Relaxed point defects in Mg2GaPN4 (Pmn21)

Each is one defect in a periodic cell, named by the atoms that it adds and removes. Nearby atoms may have rearranged, and its site needn't be the most stable one. Unless it was free, the lattice is the bulk crystal's, which may come from another functional.

Fe in place of one Ga atom (FeGa7Mg16N32P8, charge -1, atomic moments summing to 3.7 μB), loosely relaxed in r2SCAN:
64
Lattice="6.1438 5.6331 -5.0755 6.1438 -5.6331 -5.0755 -6.1438 5.6331 -5.0755" pbc="T T T"
Mg 4.601 4.686 -12.684
N 4.326 6.654 -12.229
N 3.083 3.417 -12.131
N 6.147 3.694 -11.845
Mg 4.632 0.958 -10.165
Mg 7.662 0.958 -10.165
Ga 3.08 3.638 -10.188
P 6.147 3.752 -10.208
Mg 1.524 6.591 -10.154
Mg 4.631 6.616 -10.189
Mg 1.533 0.97 -10.117
Mg 10.76 0.97 -10.117
N 0.003 2.197 -9.655
N 1.365 4.572 -9.712
N 4.787 4.591 -9.706
N 6.147 2.222 -9.603
N 0.003 7.849 -9.597
N 3.108 1.946 -9.301
N 9.186 1.946 -9.301
N 3.076 7.566 -9.303
P 3.118 1.885 -7.656
P 9.176 1.885 -7.656
Ga 6.147 2.019 -7.656
P 3.074 7.517 -7.663
Ga 0.004 7.625 -7.654
Mg 1.549 -0.947 -7.608
Mg 4.59 -0.947 -7.605
Mg 7.703 -0.947 -7.604
Fe 0.003 1.906 -7.627
Mg -1.527 4.622 -7.624
Mg 1.533 4.622 -7.624
Mg 4.595 4.691 -7.619
N 1.824 1.021 -7.154
N 4.498 1.075 -7.162
N 7.796 1.074 -7.161
N -1.699 6.676 -7.174
N 1.706 6.675 -7.174
N 3.067 -2.216 -7.056
N -3.094 3.427 -7.052
N 3.099 3.427 -7.052
N 4.431 6.693 -7.144
N 6.146 -1.916 -6.787
N 6.147 3.724 -6.765
N 0.002 3.7 -6.72
Ga 3.07 -1.995 -5.112
P 6.147 -1.914 -5.144
Mg 1.519 0.983 -5.114
Mg 4.626 0.959 -5.079
Ga -3.068 3.64 -5.107
Ga 3.074 3.64 -5.107
P 0.003 3.754 -5.108
P 6.146 3.752 -5.126
N 4.784 -1.061 -4.637
N 1.362 -1.042 -4.63
N -4.778 4.575 -4.615
N -1.372 4.584 -4.601
N 1.377 4.585 -4.601
N 4.783 4.576 -4.615
N 0.003 2.218 -4.491
N 3.073 1.933 -4.227
P 3.076 1.884 -2.587
Ga 0.003 2.001 -2.554
Mg 1.554 -0.942 -2.543
N 1.72 1.06 -2.068

Fe in place of one Ga atom (FeGa7Mg16N32P8, charge +1, atomic moments summing to 3.7 μB), loosely relaxed in r2SCAN:
64
Lattice="6.1438 5.6331 -5.0755 6.1438 -5.6331 -5.0755 -6.1438 5.6331 -5.0755" pbc="T T T"
Mg 4.604 4.667 -12.689
N 4.451 6.758 -12.248
N 3.076 3.424 -12.137
N 6.147 3.694 -11.844
Mg 4.631 0.97 -10.169
Mg 7.662 0.97 -10.169
Ga 3.078 3.644 -10.197
P 6.147 3.748 -10.207
Mg 1.536 0.963 -10.139
Mg 10.758 0.963 -10.139
Mg 1.525 6.593 -10.144
Mg 4.625 6.604 -10.135
N 1.368 4.573 -9.693
N 4.781 4.589 -9.715
N 0.003 2.223 -9.558
N 6.147 2.22 -9.587
N 0.003 7.847 -9.6
N 3.092 1.945 -9.308
N 9.202 1.945 -9.308
N 3.077 7.57 -9.302
P 3.107 1.919 -7.678
P 9.187 1.919 -7.678
P 3.073 7.52 -7.663
Ga 0.003 7.631 -7.661
Mg 1.545 -0.966 -7.614
Mg 4.599 -0.971 -7.629
Mg 7.694 -0.971 -7.629
Fe 0.003 1.944 -7.625
Ga 6.148 2.005 -7.647
Mg -1.563 4.652 -7.621
Mg 1.568 4.652 -7.621
Mg 4.606 4.687 -7.625
N 4.431 1.049 -7.164
N 7.864 1.047 -7.163
N 1.7 1.125 -7.172
N -1.697 6.683 -7.171
N 1.704 6.683 -7.17
N 3.073 -2.208 -7.062
N -3.089 3.432 -7.052
N 3.095 3.432 -7.053
N 4.432 6.692 -7.142
N 6.147 -1.936 -6.759
N 0.003 3.562 -6.752
N 6.147 3.702 -6.763
Ga 3.071 -1.989 -5.122
P 6.147 -1.872 -5.123
Mg 1.525 0.971 -5.06
Mg 4.625 0.96 -5.069
Ga -3.098 3.632 -5.109
Ga 3.102 3.631 -5.11
P 0.002 3.698 -5.073
P 6.146 3.746 -5.124
N -1.354 4.565 -4.667
N 1.359 4.566 -4.667
N 4.781 -1.06 -4.618
N 1.368 -1.044 -4.639
N -4.781 4.584 -4.614
N 4.785 4.584 -4.614
N 0.003 2.194 -4.463
N 3.073 1.936 -4.227
P 3.077 1.887 -2.588
Mg 1.544 -0.947 -2.549
Ga 0.004 1.979 -2.526
N 1.718 1.058 -2.067

Fe in place of one Ga atom (FeGa7Mg16N32P8, charge +3), loosely relaxed in r2SCAN:
64
Lattice="6.1438 5.6331 -5.0755 6.1438 -5.6331 -5.0755 -6.1438 5.6331 -5.0755" pbc="T T T"
Mg 4.607 4.651 -12.698
N 4.556 6.794 -12.309
N 3.059 3.436 -12.144
N 6.134 3.684 -11.836
Mg 1.523 0.93 -10.158
Mg 10.747 0.929 -10.157
Mg 4.614 0.971 -10.173
Mg 7.655 0.972 -10.174
Ga 3.066 3.669 -10.217
P 6.135 3.751 -10.206
Mg 1.526 6.615 -10.142
Mg 4.623 6.591 -10.114
N 1.364 4.599 -9.678
N 4.765 4.585 -9.717
N 6.134 2.218 -9.57
N -0.01 7.845 -9.601
N -0.01 2.267 -9.397
N 3.042 1.962 -9.316
N 9.226 1.962 -9.316
N 3.081 7.571 -9.302
P 3.074 1.95 -7.694
P 9.196 1.951 -7.694
P 3.065 7.527 -7.662
Ga -0.01 7.629 -7.658
Mg 1.518 -0.982 -7.622
Mg 4.59 -0.98 -7.63
Mg 7.679 -0.98 -7.63
Fe -0.009 1.984 -7.631
Ga 6.133 2.009 -7.644
Mg -1.578 4.707 -7.619
Mg 1.56 4.708 -7.618
Mg 4.593 4.695 -7.627
N 4.354 1.04 -7.166
N 7.915 1.041 -7.167
N 1.57 1.161 -7.234
N -1.715 6.702 -7.163
N 1.697 6.704 -7.165
N 3.066 -2.197 -7.068
N 4.429 6.698 -7.139
N -3.074 3.439 -7.044
N 3.055 3.439 -7.045
N -0.01 3.539 -6.802
N 6.134 3.692 -6.764
N 6.135 -1.97 -6.701
Ga 3.058 -1.965 -5.141
P 6.134 -1.788 -5.087
Mg 4.599 0.981 -5.065
Ga -3.108 3.631 -5.094
Ga 3.088 3.631 -5.094
P -0.01 3.697 -5.07
P 6.135 3.741 -5.12
Mg 1.502 0.957 -5.04
N -1.36 4.561 -4.69
N 1.34 4.562 -4.691
N 1.359 -1.047 -4.64
N 4.76 -1.034 -4.604
N -4.792 4.578 -4.619
N 4.773 4.576 -4.62
N -0.009 2.195 -4.471
N 3.043 1.939 -4.226
Mg 1.531 -0.938 -2.551
P 3.063 1.894 -2.586
Ga -0.009 1.964 -2.532
N 1.698 1.065 -2.065

Fe in place of one Ga atom (FeGa7Mg16N32P8, charge -3, atomic moments summing to 3.7 μB), loosely relaxed in r2SCAN:
64
Lattice="6.1438 5.6331 -5.0755 6.1438 -5.6331 -5.0755 -6.1438 5.6331 -5.0755" pbc="T T T"
Mg 4.673 4.671 -12.677
N 4.249 6.613 -12.196
N 3.066 3.438 -12.149
N 6.147 3.52 -11.858
Mg 4.618 0.955 -10.183
Mg 7.676 0.955 -10.183
Ga 3.07 3.638 -10.207
P 6.146 3.697 -10.237
Mg 4.666 6.598 -10.197
Mg 1.492 0.991 -10.088
Mg 10.802 0.991 -10.087
Mg 1.534 6.621 -10.134
N 0.003 2.259 -9.673
N 1.385 4.602 -9.734
N 4.793 4.56 -9.725
N 6.147 2.194 -9.579
N 0.003 7.872 -9.63
N 3.1 1.95 -9.296
N 9.193 1.95 -9.296
N 3.116 7.572 -9.297
Ga 0.004 7.368 -7.657
Mg 1.477 -0.961 -7.602
Mg 4.57 -0.89 -7.602
Mg 7.723 -0.891 -7.602
P 3.128 1.897 -7.649
P 9.166 1.897 -7.649
Ga 6.147 2.049 -7.644
Mg -1.478 4.65 -7.638
Mg 1.484 4.649 -7.638
Mg 4.585 4.726 -7.625
P 3.169 7.521 -7.647
Fe 0.004 1.623 -7.505
N 4.52 1.122 -7.152
N 7.774 1.122 -7.152
N 3.084 -2.196 -7.073
N 1.902 0.98 -7.12
N -3.079 3.447 -7.068
N 3.084 3.447 -7.067
N -1.931 6.616 -7.115
N 1.939 6.614 -7.114
N 4.548 6.734 -7.15
N 6.147 -1.827 -6.802
N 6.147 3.766 -6.785
N 0.003 3.676 -6.734
P 6.146 -1.878 -5.155
Ga 3.08 -1.994 -5.131
Mg 1.483 0.965 -5.121
Mg 4.616 0.988 -5.058
Ga -3.046 3.645 -5.117
Ga 3.051 3.645 -5.117
P 0.002 3.761 -5.143
P 6.146 3.769 -5.14
N 4.764 -1.031 -4.659
N 1.355 -1.073 -4.649
N -4.763 4.577 -4.635
N -1.37 4.594 -4.593
N 1.374 4.594 -4.593
N 4.768 4.577 -4.635
N 0.003 2.245 -4.494
N 3.034 1.939 -4.222
P 2.981 1.888 -2.572
Ga 0.003 2.079 -2.56
Mg 1.564 -0.907 -2.55
N 1.603 1.101 -2.074

Fe in place of one Ga atom (FeGa7Mg16N32P8, charge -2, atomic moments summing to 3.1 μB), loosely relaxed in r2SCAN:
64
Lattice="6.1438 5.6331 -5.0755 6.1438 -5.6331 -5.0755 -6.1438 5.6331 -5.0755" pbc="T T T"
Mg 4.663 4.718 -12.68
N 4.236 6.634 -12.211
N 3.105 3.428 -12.144
N 6.146 3.632 -11.835
Mg 4.627 0.956 -10.18
Mg 7.666 0.956 -10.18
Ga 3.082 3.648 -10.201
P 6.147 3.735 -10.208
Mg 1.537 6.602 -10.164
Mg 4.661 6.611 -10.212
Mg 1.501 0.981 -10.05
Mg 10.793 0.981 -10.05
N 0.003 2.244 -9.659
N 1.373 4.596 -9.728
N 4.791 4.582 -9.701
N 6.147 2.209 -9.599
N 0.003 7.845 -9.607
N 3.118 1.957 -9.307
N 9.175 1.957 -9.307
N 3.095 7.559 -9.302
P 3.151 1.897 -7.661
P 9.143 1.897 -7.661
Ga 6.147 2.036 -7.661
P 3.076 7.52 -7.661
Ga 0.003 7.594 -7.664
Mg 1.486 -0.915 -7.604
Mg 4.573 -0.93 -7.613
Mg 7.721 -0.93 -7.614
Mg -1.514 4.587 -7.638
Mg 1.52 4.587 -7.638
Mg 4.595 4.715 -7.612
Fe 0.003 1.648 -7.524
N 4.531 1.094 -7.168
N 7.763 1.094 -7.168
N -1.709 6.658 -7.187
N 1.715 6.657 -7.187
N 3.044 -2.205 -7.069
N 1.914 1 -7.135
N -3.107 3.438 -7.057
N 3.112 3.438 -7.057
N 4.433 6.711 -7.117
N 6.147 -1.875 -6.801
N 6.146 3.74 -6.77
N 0.003 3.68 -6.733
P 6.147 -1.894 -5.152
Ga 3.067 -1.985 -5.125
Mg 1.489 0.978 -5.136
Mg 4.613 0.969 -5.089
Ga -3.063 3.639 -5.109
Ga 3.068 3.638 -5.109
P 0.003 3.757 -5.131
P 6.147 3.754 -5.13
N 4.776 -1.037 -4.653
N 1.357 -1.052 -4.625
N -4.77 4.56 -4.623
N -1.376 4.591 -4.607
N 1.381 4.591 -4.607
N 4.775 4.56 -4.623
N 0.003 2.238 -4.467
N 3.055 1.926 -4.227
P 3.073 1.887 -2.586
Mg 1.554 -0.919 -2.536
Ga 0.003 2.028 -2.534
N 1.717 1.078 -2.041

Fe in place of one Ga atom (FeGa7Mg16N32P8, atomic moments summing to 4.5 μB), loosely relaxed in r2SCAN:
64
Lattice="6.1438 5.6331 -5.0755 6.1438 -5.6331 -5.0755 -6.1438 5.6331 -5.0755" pbc="T T T"
Mg 4.596 4.666 -12.691
N 4.402 6.68 -12.241
N 3.075 3.419 -12.13
N 6.147 3.697 -11.842
Mg 4.628 0.965 -10.16
Mg 7.666 0.964 -10.16
Ga 3.079 3.639 -10.188
P 6.147 3.747 -10.204
Mg 1.525 6.598 -10.152
Mg 4.625 6.603 -10.162
Mg 1.531 0.964 -10.133
Mg 10.762 0.964 -10.133
N 1.368 4.58 -9.704
N 4.784 4.585 -9.703
N 0.003 2.227 -9.586
N 6.147 2.218 -9.595
N 0.003 7.848 -9.594
N 3.088 1.941 -9.302
N 9.205 1.941 -9.302
N 3.078 7.567 -9.301
P 3.095 1.889 -7.663
P 9.198 1.889 -7.663
Ga 6.147 2.004 -7.651
P 3.077 7.52 -7.661
Ga 0.004 7.629 -7.652
Mg 1.553 -0.967 -7.616
Mg 4.596 -0.96 -7.616
Mg 7.697 -0.961 -7.616
Fe 0.003 1.96 -7.636
Mg -1.548 4.655 -7.621
Mg 1.554 4.655 -7.621
Mg 4.598 4.679 -7.616
N 1.748 1.047 -7.165
N 4.46 1.058 -7.163
N 7.835 1.057 -7.163
N -1.703 6.686 -7.167
N 1.71 6.685 -7.166
N 3.074 -2.213 -7.054
N -3.08 3.42 -7.051
N 3.085 3.42 -7.051
N 4.439 6.692 -7.148
N 6.147 -1.932 -6.769
N 0.003 3.679 -6.752
N 6.147 3.705 -6.765
Ga 3.07 -1.994 -5.112
P 6.147 -1.878 -5.133
Mg 1.525 0.97 -5.086
Mg 4.625 0.964 -5.076
Ga -3.075 3.636 -5.109
Ga 3.08 3.636 -5.109
P 0.003 3.743 -5.111
P 6.147 3.747 -5.127
N 4.781 -1.053 -4.629
N 1.365 -1.049 -4.628
N -4.778 4.578 -4.62
N -1.363 4.578 -4.628
N 1.368 4.579 -4.628
N 4.782 4.577 -4.62
N 0.003 2.212 -4.504
N 3.072 1.934 -4.226
P 3.073 1.887 -2.586
Ga 0.004 1.993 -2.563
Mg 1.551 -0.954 -2.54
N 1.712 1.058 -2.072

Fe in place of one Ga atom (FeGa7Mg16N32P8, charge +2, atomic moments summing to 2.8 μB), loosely relaxed in r2SCAN:
64
Lattice="6.1438 5.6331 -5.0755 6.1438 -5.6331 -5.0755 -6.1438 5.6331 -5.0755" pbc="T T T"
Mg 4.607 4.653 -12.697
N 4.489 6.789 -12.298
N 3.07 3.428 -12.139
N 6.147 3.691 -11.845
Mg 4.637 0.969 -10.172
Mg 7.657 0.97 -10.172
Ga 3.085 3.651 -10.205
P 6.146 3.748 -10.212
Mg 1.553 0.945 -10.137
Mg 10.74 0.944 -10.137
Mg 1.528 6.605 -10.14
Mg 4.624 6.599 -10.132
N 1.374 4.585 -9.676
N 4.778 4.592 -9.722
N 6.147 2.222 -9.582
N 0.003 7.847 -9.6
N 0.002 2.237 -9.45
N 3.089 1.951 -9.315
N 9.204 1.951 -9.315
N 3.084 7.568 -9.302
P 3.12 1.934 -7.69
P 9.174 1.934 -7.69
P 3.074 7.521 -7.661
Ga 0.004 7.631 -7.661
Mg 1.542 -0.98 -7.622
Mg 4.605 -0.985 -7.626
Mg 7.688 -0.986 -7.626
Fe 0.003 1.934 -7.627
Ga 6.148 2.007 -7.646
Mg -1.575 4.667 -7.608
Mg 1.581 4.667 -7.608
Mg 4.61 4.687 -7.626
N 4.418 1.039 -7.168
N 7.878 1.037 -7.167
N 1.662 1.155 -7.222
N -1.7 6.688 -7.169
N 1.707 6.688 -7.169
N 3.079 -2.205 -7.064
N 4.437 6.692 -7.137
N -3.091 3.431 -7.049
N 3.097 3.431 -7.049
N 0.003 3.547 -6.795
N 6.147 3.696 -6.764
N 6.146 -1.982 -6.704
Ga 3.064 -1.982 -5.13
P 6.146 -1.821 -5.083
Mg 1.526 0.965 -5.056
Mg 4.622 0.972 -5.065
Ga -3.101 3.627 -5.106
Ga 3.106 3.627 -5.107
P 0.003 3.689 -5.081
P 6.147 3.744 -5.125
N -1.347 4.555 -4.682
N 1.352 4.556 -4.683
N 1.37 -1.041 -4.646
N 4.774 -1.048 -4.601
N -4.779 4.581 -4.616
N 4.784 4.581 -4.616
N 0.003 2.186 -4.478
N 3.066 1.935 -4.226
Mg 1.539 -0.946 -2.55
P 3.076 1.888 -2.586
Ga 0.003 1.953 -2.537
N 1.714 1.058 -2.061
